Relaxed structures: CrSc on amorphous HfO2

The learned potential PET-MAD made the oxide and the electrode by melting and quenching. DFT then relaxed the atoms toward forces of 0.1 eV/Å.

A periodic stack of oxide and electrode (Cr33Hf42O84Sc33), relaxed in r2SCAN:
192
Lattice="10.5 0 0 0 10.5 0 0 0 25.6569" pbc="T T T"
Hf 4.038 0.615 0.137
O 2.728 1.947 0.117
Hf 5.855 4.225 0.115
Hf 0.362 8.644 0.438
Hf 0.815 1.392 0.487
Hf 7.628 1.428 0.648
O 7.754 5.391 0.735
O 9.462 2.266 0.83
O 1.857 10.11 0.783
O 5.576 2.036 0.933
O 4.394 9.128 1.092
O 9.79 10.135 1.27
O 2.304 5.216 1.585
O 1.819 7.745 1.628
O 7.085 10.22 1.589
O 10.244 4.612 1.75
O 7.186 7.466 1.944
O 9.886 7.473 1.905
O 5.565 4.651 2.087
O 7.639 2.891 2.343
O 0.967 2.045 2.384
O 3.761 0.648 2.541
Hf 8.559 8.935 2.502
Hf 0.858 6.153 2.601
Hf 2.677 9.304 2.576
Hf 7.238 5.556 2.944
Hf 5.582 9.984 2.976
Hf 5.631 2.782 3.082
Hf 9.688 3.106 3.071
O 8.888 4.909 3.843
O 1.446 10.293 3.776
O 4.133 8.73 3.933
O 7.011 9.084 3.907
O 6.153 1.088 4.02
Hf 2.17 1.918 3.962
O 3.894 2.933 4.143
O 9.179 1.484 4.244
O 9.494 8.831 4.263
O 0.864 3.494 4.351
O 1.286 6.891 4.38
O 6.495 3.868 4.595
O 7.02 6.569 4.698
Hf 10.321 0.007 5.079
O 4.241 5.771 5.229
Hf 7.77 8.326 5.639
Hf 4.248 7.61 5.704
O 1.362 1.332 5.773
Hf 7.558 1.849 5.81
Hf 4.574 3.966 5.953
O 9.052 3.398 6.057
Hf 7.9 5.124 6.051
O 8.241 10.38 6.051
O 9.163 6.897 6.24
Hf 0.708 7.256 6.276
O 5.859 8.55 6.441
Hf 0.68 3.288 6.492
O 5.636 2.133 6.565
O 2.786 3.438 6.712
O 0.27 9.419 6.692
O 0.806 5.317 6.829
O 2.624 7.907 6.805
Cr 6.398 3.569 7.924
Sc 1.516 0.349 7.978
Cr 8.609 3.173 8.049
Sc 9.018 10.142 7.992
Cr 8.787 7.088 8.229
Sc 5.377 0.991 8.297
Sc 6.352 8.138 8.419
Sc 2.976 3.23 8.746
Sc 0.261 5.268 8.818
Sc 2.684 7.814 8.915
Cr 0.029 2.299 9.176
Cr 7.812 5.389 9.16
Cr 7.836 1.543 9.38
Sc 5.055 5.537 9.434
Cr 0.295 8.325 9.806
Cr 6.552 3.184 10.027
Cr 8.774 8.344 10.146
Cr 3.495 0.757 10.155
Cr 10.087 0.271 10.351
Cr 7.281 10.171 10.53
Cr 1.845 1.681 10.684
Cr 9.155 3.282 10.725
Cr 7.081 6.862 10.835
Cr 2.298 5.683 10.869
Sc 4.591 8.835 11.013
Cr 1.57 9.845 11.087
Cr 5.733 1.149 11.189
Cr 1.055 3.831 11.186
Sc 9.976 6.146 11.486
Cr 7.216 4.934 11.609
Sc 3.951 3.402 11.661
Cr 8.226 1.355 11.979
Cr 1.985 7.879 12.271
Cr 6.774 2.875 12.513
Sc 9.662 9.129 12.456
Sc 4.797 6.224 12.66
Sc 3.529 0.516 12.935
Cr 2.065 5.746 12.859
Sc 0.253 1.269 12.976
Sc 6.546 9.779 13.244
Sc 9.338 3.93 13.446
Sc 7.82 6.973 13.488
Sc 1.805 3.306 14.148
Cr 1.587 9.559 14.116
Cr 3.263 8.375 14.204
Sc 4.705 2.801 14.652
Sc 0.443 7.093 14.721
Sc 7.487 1.667 14.967
Sc 6.772 4.848 15.068
Cr 5.458 7.881 15.134
Sc 3.436 5.844 15.507
Sc 9.417 9.912 15.453
Cr 4.859 10.388 15.535
Cr 3.146 0.705 15.644
Cr 10.111 2.205 15.687
Cr 7.142 8.439 15.676
Cr 1.005 0.89 16.057
Sc 9.69 4.572 16.703
Sc 2.371 8.898 16.941
Sc 2.169 3.108 17.166
Sc 5.667 3.058 17.527
Sc 5.962 6.626 17.636
Sc 9.202 7.586 17.777
Sc 6.231 9.891 17.762
Cr 3.932 0.769 17.861
Sc 8.854 2.08 18.192
O 9.264 4.145 18.9
O 7.775 6.632 18.867
O 2.107 8.531 18.989
O 5.53 4.974 19.075
O 0.055 6.6 19.129
O 5.503 8.206 19.116
O 6.973 2.681 19.175
O 2.214 3.202 19.263
Hf 0.676 4.718 19.52
O 9.973 1.2 19.594
O 7.289 10.409 19.589
Hf 7.46 4.733 19.722
O 3.294 0.678 19.834
Hf 3.86 9.218 19.827
Hf 3.885 4.244 19.929
O 9.292 8.716 19.919
Hf 5.581 1.262 20.115
Hf 1.428 1.53 20.165
Hf 7.275 8.242 20.181
O 2.396 5.683 20.383
Hf 0.726 8.054 20.362
Hf 8.9 0.189 21.001
O 0.582 3.256 21.064
O 6.801 6.55 21.121
O 4.52 2.708 21.167
O 0.503 10.039 21.328
O 5.132 9.98 21.363
O 7.428 4.172 21.639
O 2.525 8.394 21.617
O 6.986 1.277 21.805
O 4.314 5.023 21.917
O 0.512 6.752 22.021
O 7.784 9.205 22.072
O 2.204 1.491 22.241
O 9.405 1.632 22.35
Hf 2.786 6.369 22.326
Hf 6.102 5.772 22.753
O 4.615 7.285 22.904
Hf 0.56 2.728 23.041
Hf 1.751 10.041 23.002
Hf 7.769 2.744 23.061
Hf 4.003 3.025 23.11
Hf 6.26 10.241 23.074
O 2.198 4.18 23.151
O 9.422 3.899 23.542
O 5.901 3.822 23.556
Hf 9.841 7.018 23.623
O 7.885 6.347 23.749
O 4.781 1.27 23.919
O 0.693 8.592 24.039
O 0.653 0.838 24.154
O 3.385 9.641 24.235
O 7.461 0.852 24.373
O 2.696 6.598 24.456
O 6.12 8.772 24.591
Hf 4.223 7.916 24.858
O 0.129 5.902 25.008
O 3.982 4.035 25.067
O 5.554 6.209 25.118
O 7.568 3.233 25.167
O 0.76 3.32 25.156
O 9.006 8.194 25.159
Hf 2.164 4.809 25.361
Hf 9.361 4.24 25.621
Hf 7.288 7.305 25.565

A periodic stack of oxide and electrode (Cr33Hf42O84Sc33), relaxed in r2SCAN:
192
Lattice="10.5 0 0 0 10.5 0 0 0 25.8611" pbc="T T T"
O 7.015 0.68 0.095
Hf 3.101 1.821 0.21
O 4.326 3.561 0.159
O 2.018 5.635 0.432
O 10.041 5.661 0.424
O 8.488 3.519 0.618
Hf 6.462 2.93 0.768
O 4.317 6.481 0.787
O 1.2 8.444 0.786
Hf 5.434 10.179 0.989
O 3.849 8.937 1.055
Hf 0.002 3.685 1.334
Hf 6.272 6.565 1.262
O 9.334 8.466 1.337
O 6.836 8.697 1.252
O 2.238 0.521 1.646
O 4.896 1.657 1.602
O 2.071 3.12 1.597
Hf 3.499 4.784 1.619
Hf 0.045 10.181 1.7
Hf 0.189 6.893 1.976
O 5.778 4.614 2.155
O 10.369 1.82 2.354
O 8.014 6.242 2.385
O 7.095 2.345 2.714
O 0.42 5.025 2.816
O 2.001 7.424 2.9
O 8.783 10.301 2.879
Hf 3.102 9.3 2.97
O 5.192 10.101 2.988
Hf 7.992 8.332 3.082
O 5.936 7.43 3.212
Hf 1.866 1.671 3.416
O 3.585 5.235 3.52
O 1.09 9.982 3.579
Hf 5.304 1.591 3.664
O 3.541 2.754 3.713
Hf 7.114 4.619 3.72
O 9.883 7.787 3.77
Hf 8.742 1.597 4.003
O 8.88 3.701 4.036
O 3.304 0.429 4.315
Hf 2.47 6.497 4.628
O 5.759 3.506 4.744
O 3.605 8.264 4.664
O 6.915 1.019 4.84
O 0.569 2.149 4.894
O 7.007 5.97 5.148
O 7.553 8.516 5.13
Hf 5.505 7.621 5.162
Hf 3.889 3.919 5.385
Hf 10.438 4.095 5.372
O 1.889 4.63 5.415
Hf 0.252 9.026 5.37
O 9.387 0.113 5.503
O 4.17 6.038 5.824
O 1.188 7.304 5.933
O 5.442 9.556 6.046
O 3.804 2.102 6.386
Hf 7.46 10.306 6.362
Hf 3.69 0.039 6.517
O 9.449 5.467 6.507
Hf 8.069 7 6.632
O 1.553 10.135 6.568
Sc 10.429 1.438 6.921
O 9.634 8.333 7.026
O 6.055 7.136 7.273
Sc 0.391 6.618 7.815
Sc 8.638 3.895 7.878
Sc 4.221 6.259 7.863
Cr 5.836 8.996 8.116
Sc 3.856 2.487 8.445
Sc 1.642 9.746 8.71
Sc 8.828 8.958 9.042
Cr 4.314 10.478 9.25
Sc 6.872 1.229 9.293
Sc 6.845 6.495 9.374
Cr 3.849 8.352 9.516
Sc 0.858 3.829 9.571
Cr 6.053 4.014 10.06
Cr 1.932 7.15 10.079
Sc 9.75 1.301 10.281
Cr 6.195 9.077 10.317
Cr 8.229 3.627 10.385
Sc 3.595 5.038 10.476
Cr 9.481 6.182 10.497
Cr 4.958 2.575 11.043
Sc 2.503 1.094 11.134
Cr 1.058 5.853 11.482
Cr 3.653 8.917 11.538
Cr 8.033 7.807 11.591
Sc 0.254 8.862 11.577
Cr 7.795 10.307 11.558
Cr 5.308 0.497 11.681
Cr 5.259 7.191 11.657
Cr 7.666 5.33 11.751
Cr 7.229 2.494 12.046
Sc 9.948 3.548 12.522
Cr 2.572 6.954 12.534
Cr 6.056 9.009 12.773
Sc 2.462 3.59 13.048
Sc 5.224 4.704 13.043
Cr 8.852 0.766 13.137
Sc 9.921 6.342 13.537
Cr 4.784 2.073 13.614
Cr 6.975 6.802 13.608
Cr 8.559 8.907 13.631
Cr 7.756 4.637 13.81
Cr 6.721 0.571 13.877
Cr 4.373 7.432 13.863
Sc 3.719 10.147 13.881
Sc 0.77 1.073 14.032
Sc 1.065 8.591 14.527
Cr 8.834 2.335 14.745
Cr 6.671 2.764 14.897
Sc 2.429 5.913 15.121
Cr 6.207 8.755 15.102
Cr 8.18 7.469 15.366
Cr 2.952 1.806 15.509
Cr 4.161 3.349 15.503
Sc 8.717 10.276 15.825
Sc 0.768 3.409 15.918
Sc 5.677 5.937 15.909
Sc 8.489 4.77 16.204
Sc 3.673 8.546 16.417
Sc 5.416 0.905 16.454
Cr 5.934 3.571 17.083
Sc 0.086 7.359 17.113
Sc 1.382 0.533 17.212
Sc 6.871 8.506 17.679
Sc 8.222 2.193 17.893
Sc 3.264 2.991 18.319
O 5.037 4.116 18.61
O 1.488 1.759 18.777
O 0.068 6.636 18.991
Hf 8.701 5.681 19.062
O 7.672 7.449 19.254
O 5.765 9.491 19.404
O 9.309 1.789 19.682
O 2.167 3.996 19.951
O 4.222 2.222 20.207
Hf 6.016 3.487 20.224
Hf 0.541 2.63 20.315
O 9.964 4.56 20.455
O 7.411 5 20.509
Hf 1.248 5.905 20.525
Hf 4.813 0.329 20.645
Hf 7.086 8.62 20.724
O 3.094 6.505 20.905
O 8.833 9.704 20.964
Hf 8.243 1.173 21.292
O 3.383 9.532 21.454
O 1.872 1.757 21.687
O 0.651 7.387 21.724
O 6.47 0.025 21.806
Hf 3.107 3.351 21.789
O 7.258 2.829 21.907
O 5.556 7.913 21.901
O 4.967 4.12 22.008
Hf 8.589 4.318 22.056
O 8.131 7.502 22.133
O 9.796 2.468 22.235
O 1.439 4.572 22.198
Hf 3.577 7.593 22.427
Hf 9.893 8.673 22.398
O 4.375 1.216 22.647
O 0.526 10.333 22.921
Hf 2.636 0.15 23.064
O 7.205 5.217 23.388
O 8.338 0.727 23.54
Hf 6.673 7.284 23.517
O 9.746 5.046 23.623
O 4.823 6.448 23.841
Hf 6.177 0.77 23.855
O 3.107 3.783 23.862
O 2.208 6.639 23.91
O 3.078 8.933 24.045
Hf 10.27 1.376 24.072
Hf 5.143 4.388 24.063
Hf 1.297 4.891 24.184
O 9.394 8.445 24.259
O 6.493 9.193 24.363
O 6.247 2.688 24.492
O 1.853 1.199 24.637
O 4.463 0.586 25.179
O 0.378 3.189 25.183
Hf 8.451 5.177 25.205
O 7.55 7.033 25.439
Hf 8.253 9.322 25.562
O 6.447 4.886 25.74
Hf 2.755 7.601 25.701
O 9.821 0.295 25.783

A periodic stack of oxide and electrode (Cr33Hf42O84Sc33), relaxed in r2SCAN:
192
Lattice="10.5 0 0 0 10.5 0 0 0 25.2853" pbc="T T T"
O 4.844 9.27 0.116
O 2.998 0.872 0.194
Hf 1.296 10.387 0.258
O 9.619 0.228 0.398
O 7.501 8.984 0.447
Hf 8.046 3.544 0.644
Hf 5.303 5.616 0.799
O 3.483 6.905 0.858
O 9.917 7.867 0.857
Hf 4.003 2.502 1.054
O 7.465 5.425 1.121
O 5.753 1.22 1.151
O 10.03 2.986 1.431
Hf 1.2 7.03 1.384
Hf 7.946 7.383 1.592
O 2.069 3.289 1.709
O 2.184 9.011 1.835
O 5.89 7.278 1.908
Hf 4.288 8.583 2.013
O 4.55 4.392 2.097
O 0.911 0.583 2.198
Hf 9.421 1.013 2.416
O 7.733 2.565 2.437
O 10.494 5.64 2.568
O 7.74 0.032 3.021
O 4.119 2.096 3.086
Hf 6.061 1.279 3.204
Hf 0.771 3.81 3.191
O 4.924 10.057 3.168
O 8.563 7.894 3.334
O 2.424 5.23 3.617
Hf 1.298 9.69 3.619
O 1.006 7.677 3.682
O 3.711 8.023 3.841
O 9.859 2.363 3.913
Hf 3.984 3.921 4.119
O 7.856 5.46 4.162
O 9.94 10.133 4.18
Hf 8.202 3.513 4.33
O 6.169 3.021 4.415
Hf 9.914 6.576 4.516
O 1.983 3.079 4.8
Hf 8.021 9.425 4.841
O 2.615 10.434 4.843
O 10.103 4.575 4.971
O 4.856 5.649 5.024
Hf 2.768 6.69 5.014
O 6.306 0.403 5.126
O 6.222 8.357 5.149
Hf 4.509 9.457 5.192
Hf 6.75 6.472 5.469
O 8.608 7.524 5.762
O 0.983 6.543 6.017
Hf 2.606 1.614 6.136
O 4.204 3.056 6.057
O 7.987 2.789 6.187
Sc 1.171 4.503 6.429
O 3.511 8.031 6.451
Hf 5.848 1.938 6.555
O 4.297 0.406 6.678
O 0.785 1.027 6.723
O 8.26 10.184 6.76
Hf 9.324 1.37 6.856
O 6.662 5.557 7.184
Sc 4.663 4.867 7.268
Sc 7.9 4.06 7.993
Sc 2.504 7.061 8.067
Sc 4.076 0.322 8.725
Cr 3.254 3.08 8.66
Sc 1.08 1.357 8.781
Sc 7.452 10.321 8.752
Cr 9.171 2.124 9.428
Sc 0.675 4.345 9.47
Sc 5.87 2.5 9.655
Sc 9.928 8.233 9.711
Cr 3.499 5.049 10.277
Sc 6.156 5.508 10.448
Cr 2.896 2.404 10.474
Cr 9.495 0.147 10.598
Sc 4.503 8.196 10.742
Cr 8.081 3.421 10.844
Sc 1.824 10.253 11.263
Cr 10.499 2.609 11.381
Sc 1.771 7.177 11.423
Sc 7.382 8.858 11.512
Cr 8.03 1.246 11.656
Cr 4.297 3.551 11.85
Cr 1.866 4.574 11.85
Sc 9.545 5.532 11.842
Sc 4.918 0.681 12.033
Cr 9.837 9.538 12.416
Cr 6.466 3.293 12.522
Cr 1.871 2.188 12.601
Sc 4.162 6.041 12.945
Cr 9.98 1.265 13.163
Cr 3.368 8.986 13.203
Cr 8.552 3.172 13.36
Cr 0.227 3.807 13.641
Cr 5.294 8.472 13.648
Sc 7.024 5.769 13.734
Sc 10.488 7.567 13.934
Cr 1.512 10.111 13.875
Cr 1.628 5.588 14.039
Cr 3.177 1.107 14.078
Cr 2.88 3.804 14.114
Sc 7.029 0.96 14.289
Cr 5.062 3.081 14.411
Sc 7.79 8.594 14.474
Cr 1.155 1.993 15.038
Cr 9.418 4.995 15.078
Cr 4.771 10.02 15.217
Cr 6.974 3.551 15.419
Cr 9.274 2.754 15.522
Sc 2.929 7.827 15.507
Sc 9.954 10.409 15.589
Cr 1.096 4.441 16.012
Cr 5.855 7.528 16.006
Cr 4.779 1.416 16.118
Sc 4.317 5.304 16.054
Cr 2.84 2.87 16.166
Cr 7.244 6.112 16.402
Sc 2.256 0.107 16.705
Sc 0.093 6.838 16.973
Sc 7.466 1.35 17.351
Sc 7.98 8.711 17.391
Sc 0.35 2.392 17.828
Sc 5.238 3.335 17.873
Sc 8.44 4.382 17.896
Sc 5.031 9.496 18.033
O 4.227 5.247 18.368
Hf 2.164 4.947 18.486
O 1.392 0.605 18.586
O 7.038 10.29 18.828
O 0.356 6.022 18.854
Hf 5.755 6.433 18.95
O 7.104 2.739 19.055
O 9.05 8.47 19.102
O 1.656 3.103 19.331
Hf 0.408 9.544 19.459
O 4.371 2.677 19.608
O 9.656 3.44 19.554
O 4.935 8.174 19.67
O 7.551 5.371 19.779
Hf 2.814 1.415 19.871
Hf 5.805 1.324 20.042
Hf 9.333 6.626 19.994
Hf 7.936 9.522 20.576
O 2.184 9.693 20.648
O 9.615 0.038 20.672
O 2.216 5.047 20.691
Hf 8.057 3.637 20.84
O 0.324 7.943 20.796
Hf 0.676 3.596 21.117
O 5.112 5.938 21.214
Hf 4.312 9.406 21.239
O 7.785 7.626 21.301
O 6.211 10.172 21.258
O 4.12 0.986 21.466
O 9.66 5.219 21.511
O 6.827 2.23 21.634
O 1.812 1.996 21.682
O 9.514 2.616 22.088
Hf 3.479 5.31 22.118
Hf 1.321 8.696 22.422
O 4.238 3.456 22.537
O 7.154 4.647 22.598
Hf 6.531 6.675 22.622
O 2.753 7.21 22.567
O 5.3 8.33 22.821
O 1.164 4.435 23.035
O 3.052 9.838 23.096
Hf 3.134 1.574 23.252
Hf 6.026 3.075 23.292
O 10.37 7.525 23.285
O 8 10.191 23.416
Hf 10.028 5.606 23.483
O 0.115 10.021 23.476
Hf 9.437 1.281 23.564
O 5.129 1.275 23.846
O 8.055 6.929 24.037
O 4.912 6.123 24.07
Hf 3.755 8 24.227
O 0.843 1.744 24.315
Hf 9.116 8.748 24.379
O 7.7 1.994 24.543
O 9.426 4.029 24.563
O 3.046 3.256 24.675
O 1.779 8.472 24.795
Hf 6.375 0.071 24.894
Hf 1.078 3.591 25.214
O 0.921 5.66 25.25
O 5.895 3.731 25.274

A periodic stack of oxide and electrode (Cr33Hf42O84Sc33), relaxed in r2SCAN:
192
Lattice="10.5 0 0 0 10.5 0 0 0 25.5692" pbc="T T T"
Hf 5.795 2.017 0.094
Hf 0.474 1.929 0.179
Hf 5.912 7.068 0.253
Hf 8.531 4.63 0.477
O 1.99 0.487 0.568
O 6.966 8.877 0.561
Hf 8.906 9.273 0.552
O 4.709 0.379 0.774
O 2.325 8.114 0.967
O 4.377 3.19 1.057
O 1.895 5.62 1.061
O 9.373 2.822 1.237
O 7.077 1.116 1.327
O 4.564 5.776 1.332
O 10.218 7.918 1.274
O 7.417 6.112 1.366
O 4.8 8.251 1.665
O 1.399 2.656 1.985
O 6.969 3.724 2.164
O 9.647 5.119 2.248
Hf 5.989 9.944 2.276
Hf 3.241 6.971 2.403
Hf 2.424 0.711 2.574
Hf 1.059 4.553 2.61
O 8.569 9.554 2.633
Hf 8.199 2.158 2.821
Hf 4.959 4.176 2.751
O 3.087 4.955 3.208
O 1.026 9.955 3.159
Hf 10.236 8.286 3.268
O 4.04 10.218 3.258
O 1.306 6.927 3.434
Hf 7.981 5.413 3.456
O 6.677 1.139 3.813
O 5.985 5.589 3.874
O 9.472 1.237 4.209
O 4.496 2.89 4.201
O 8.93 6.964 4.234
O 6.245 9.126 4.183
O 2.141 1.523 4.337
O 8.41 3.637 4.343
O 3.769 7.292 4.384
O 1.068 4.486 4.654
Hf 7.931 10.253 4.902
O 9.813 9.185 5.067
Hf 4.29 9.263 5.192
Hf 0.696 0.288 5.256
Hf 2.021 6.249 5.329
Hf 2.547 3.21 5.388
O 2.233 9.347 5.631
Hf 5.715 2.213 5.701
Hf 5.342 6.094 5.785
O 3.591 5.021 5.877
Hf 9.275 2.541 6.136
O 4.966 0.357 6.179
O 7.582 1.427 6.177
O 0.817 2.232 6.233
O 0.392 6.85 6.328
O 6.063 4.084 6.404
O 7.287 6.345 6.385
Hf 8.898 7.541 6.431
O 4.893 7.908 6.63
O 7.831 9.249 6.65
O 3.84 2.546 6.813
Sc 1.375 8.58 7.423
Sc 7.225 4.89 7.865
Sc 0.186 5.372 8.047
Sc 8.962 10.357 8.007
Sc 4.151 0.939 8.08
Sc 3.546 4.277 8.066
Sc 1.05 1.726 8.269
Sc 4.184 7.63 8.51
Cr 9.832 7.874 9.439
Sc 8.889 2.713 9.609
Cr 2.62 10.084 9.593
Cr 0.799 9.025 9.874
Sc 6.237 9.689 10.125
Cr 2.914 2.626 10.227
Sc 1.85 6.307 10.339
Sc 5.745 2.459 10.428
Sc 7.805 6.818 10.613
Cr 0.833 3.723 10.687
Cr 9.006 9.813 10.72
Cr 3.809 0.704 10.926
Cr 9.911 4.996 10.924
Sc 4.871 5.291 10.976
Sc 0.692 1.02 11.257
Cr 7.615 4.161 11.622
Sc 3.556 8.513 11.557
Cr 7.982 1.397 12.085
Cr 7.902 9.292 12.202
Sc 0.071 8.043 12.352
Cr 5.453 0.364 12.498
Cr 9.467 3.02 12.461
Sc 3.461 2.605 12.86
Cr 6.626 2.88 13.045
Cr 2.335 10.359 13.057
Sc 6.078 7.852 13.204
Sc 1.161 4.822 13.352
Cr 9.728 0.188 13.56
Cr 0.659 2.006 13.815
Sc 8.478 5.577 13.761
Cr 7.061 0.225 13.942
Cr 4.176 9.925 14.161
Sc 2.54 7.409 14.264
Cr 8.669 8.395 14.419
Sc 5.301 5.047 14.57
Cr 0.669 9.407 14.849
Cr 2.275 0.912 14.999
Sc 8.482 2.528 15.039
Cr 10.291 7.119 15.117
Sc 5.223 1.76 15.223
Cr 4.632 7.964 15.425
Cr 8.52 10.399 15.549
Cr 0.526 3.14 15.722
Cr 2.71 3.35 15.743
Cr 7.358 7.331 15.729
Cr 6.25 9.218 15.773
Cr 0.869 5.431 15.946
Cr 3.129 5.431 16.103
Cr 0.06 0.548 16.305
Cr 1.866 1.514 17.099
Sc 9.389 8.603 17.23
Sc 3.718 10.092 17.154
Sc 8.874 5.342 17.406
Sc 5.464 6.858 17.477
Sc 1.9 7.353 17.474
Sc 4.957 3.971 17.774
Sc 1.498 4.233 18.285
Sc 9.532 1.712 18.478
O 8.795 3.591 18.452
O 0.233 8.104 18.708
O 3.075 8.934 18.866
Hf 1.204 9.9 19.107
O 4.661 0.768 19.202
O 3.453 3.871 19.302
O 6.185 3.459 19.354
Hf 2.83 1.925 19.463
O 9.176 5.822 19.605
O 7.054 9.069 19.597
O 0.733 2.7 19.724
O 1.848 6.024 19.669
O 5.266 7.257 19.683
Hf 7.407 7.055 19.846
Hf 4.99 9.316 19.855
Hf 3.847 5.735 19.96
O 10.012 0.227 20.09
O 7.866 1.56 20.066
Hf 7.995 4.063 20.206
Hf 0.221 6.95 20.446
Hf 5.817 1.93 20.515
O 2.015 0.513 20.715
O 8.966 8.072 21.024
Hf 8.217 10.11 20.976
O 1.217 8.539 21.176
O 6.167 0.099 21.352
O 4.035 2.167 21.449
Hf 0.238 1.76 21.472
O 7.346 5.821 21.593
O 4.591 5.281 21.722
O 4.147 9.12 21.744
O 9.354 3.37 21.821
O 6.752 3.187 22.051
O 1.584 3.316 22.166
O 10.255 6.11 22.323
Hf 2.264 9.655 22.39
O 9.047 0.755 22.479
O 7.35 8.858 22.787
Hf 5.922 4.908 23.049
Hf 8.553 7.221 22.999
O 1.316 0.912 23.078
Hf 3.024 2.223 23.155
Hf 5.622 9.834 23.191
Hf 8.156 2.322 23.308
Hf 0.504 4.51 23.391
O 3.74 0.302 23.739
O 6.524 1.023 23.994
O 4.532 3.324 24.036
O 1.978 5.748 24.095
O 1.949 8.667 24.123
O 7.256 6.246 24.216
O 9.873 2.962 24.255
O 9.64 8.139 24.416
O 4.798 5.838 24.484
O 4.908 8.515 24.539
O 1.941 3.202 24.777
O 7.206 3.491 24.842
O 9.998 5.511 25.012
Hf 0.919 7.199 25.244
Hf 3.393 4.69 25.341
Hf 3.372 9.509 25.499
O 9.702 0.434 25.559
